Relaxed surfaces of CdMg4O5 (C2/m)

Miller indices refer to the conventional cell with roughly a = 10.1 Å, b = 3.0 Å, c = 7.5 Å, beta = 119.5°. A slab's termination, or an adsorbate's site, needn't be the most stable one. Unless it was free, the lattice is the bulk crystal's, which may come from another functional.

A (101) slab (5 Cd, 20 Mg and 25 O atoms), relaxed in r2SCAN:
50
Lattice="3.043 0 0 0 15.3354 0 0 0 23.2369" pbc="T T F"
Cd 1.522 1.588 7.129
O 0 12.257 7.199
O 0 3.293 7.289
O 0 6.214 7.329
O 0 9.226 7.31
Mg 1.522 10.713 7.345
Mg 1.522 13.791 7.338
O 0 15.216 7.263
Mg 1.522 4.736 7.375
Mg 1.522 7.718 7.356
Mg 0 3.12 9.426
O 1.522 4.655 9.444
Mg 0 6.15 9.444
O 1.522 7.685 9.384
Mg 0 9.218 9.447
Mg 0 0.107 9.451
O 1.522 1.608 9.491
O 1.522 10.6 9.461
Cd 0 12.315 9.468
O 1.522 14.03 9.472
O 0 3.094 11.511
O 0 0.06 11.618
Mg 1.522 1.55 11.593
Mg 1.522 4.622 11.565
O 0 6.014 11.582
Cd 1.522 7.728 11.618
Mg 1.522 13.906 11.644
O 0 9.442 11.655
Mg 1.522 10.834 11.672
O 0 12.361 11.725
O 1.522 13.848 13.746
Mg 0 0.013 13.786
O 1.522 1.426 13.764
Cd 0 3.141 13.769
O 1.522 4.856 13.776
Mg 0 6.238 13.79
Mg 0 9.306 13.792
O 1.522 10.801 13.792
Mg 0 12.336 13.811
O 1.522 7.771 13.852
Mg 1.522 1.665 15.899
Mg 1.522 4.743 15.892
O 0 6.229 15.927
Mg 1.522 7.738 15.881
O 0 9.242 15.908
Mg 1.522 10.72 15.862
O 0 12.163 15.948
O 0 0.24 15.974
O 0 3.199 16.038
Cd 1.522 13.868 16.108

A (31-2) slab (5 Cd, 20 Mg and 25 O atoms), relaxed in r2SCAN:
50
Lattice="6.8261 0 0 0.0043 6.8655 0 0 0 23.2698" pbc="T T F"
O 2.664 5.457 7.137
Cd 4.816 6.205 7.122
O 0.114 0.087 7.344
O 5.494 4.043 7.331
Mg 2.059 0.761 7.397
O 4.071 1.463 7.365
Mg 6.188 2.087 7.434
O 1.386 2.768 7.371
Mg 3.41 3.425 7.388
Mg 0.703 4.793 7.351
O 0.612 4.796 9.365
Cd 2.792 5.532 9.443
Mg 0.026 0.053 9.477
O 2.041 0.797 9.501
Mg 4.148 1.397 9.504
O 6.174 2.087 9.494
Mg 1.378 2.762 9.485
O 3.456 3.366 9.484
Mg 5.476 4.142 9.459
O 4.924 6.267 9.563
O 5.393 4.101 11.521
O 0.022 0.13 11.649
O 4.137 1.413 11.635
Mg 6.168 2.089 11.614
O 1.426 2.697 11.621
Mg 3.445 3.437 11.623
Cd 0.726 4.846 11.635
Mg 4.833 6.255 11.647
Mg 2.105 0.738 11.656
O 2.884 5.591 11.749
O 3.354 3.425 13.707
Mg 0.07 0.064 13.785
O 2.1 0.74 13.776
Mg 4.125 1.43 13.766
O 6.233 2.03 13.769
Mg 1.422 2.774 13.793
Cd 5.486 4.16 13.827
Mg 2.802 5.55 13.811
O 4.822 6.326 13.786
O 0.84 4.896 13.905
Mg 2.086 0.74 15.836
O 0.062 0.058 15.899
O 4.203 1.363 15.905
Mg 6.215 2.066 15.873
O 1.334 2.74 15.926
Mg 0.749 4.899 15.919
O 2.784 5.649 15.938
Mg 4.867 6.267 15.881
Cd 3.462 3.488 16.148
O 5.614 4.236 16.133
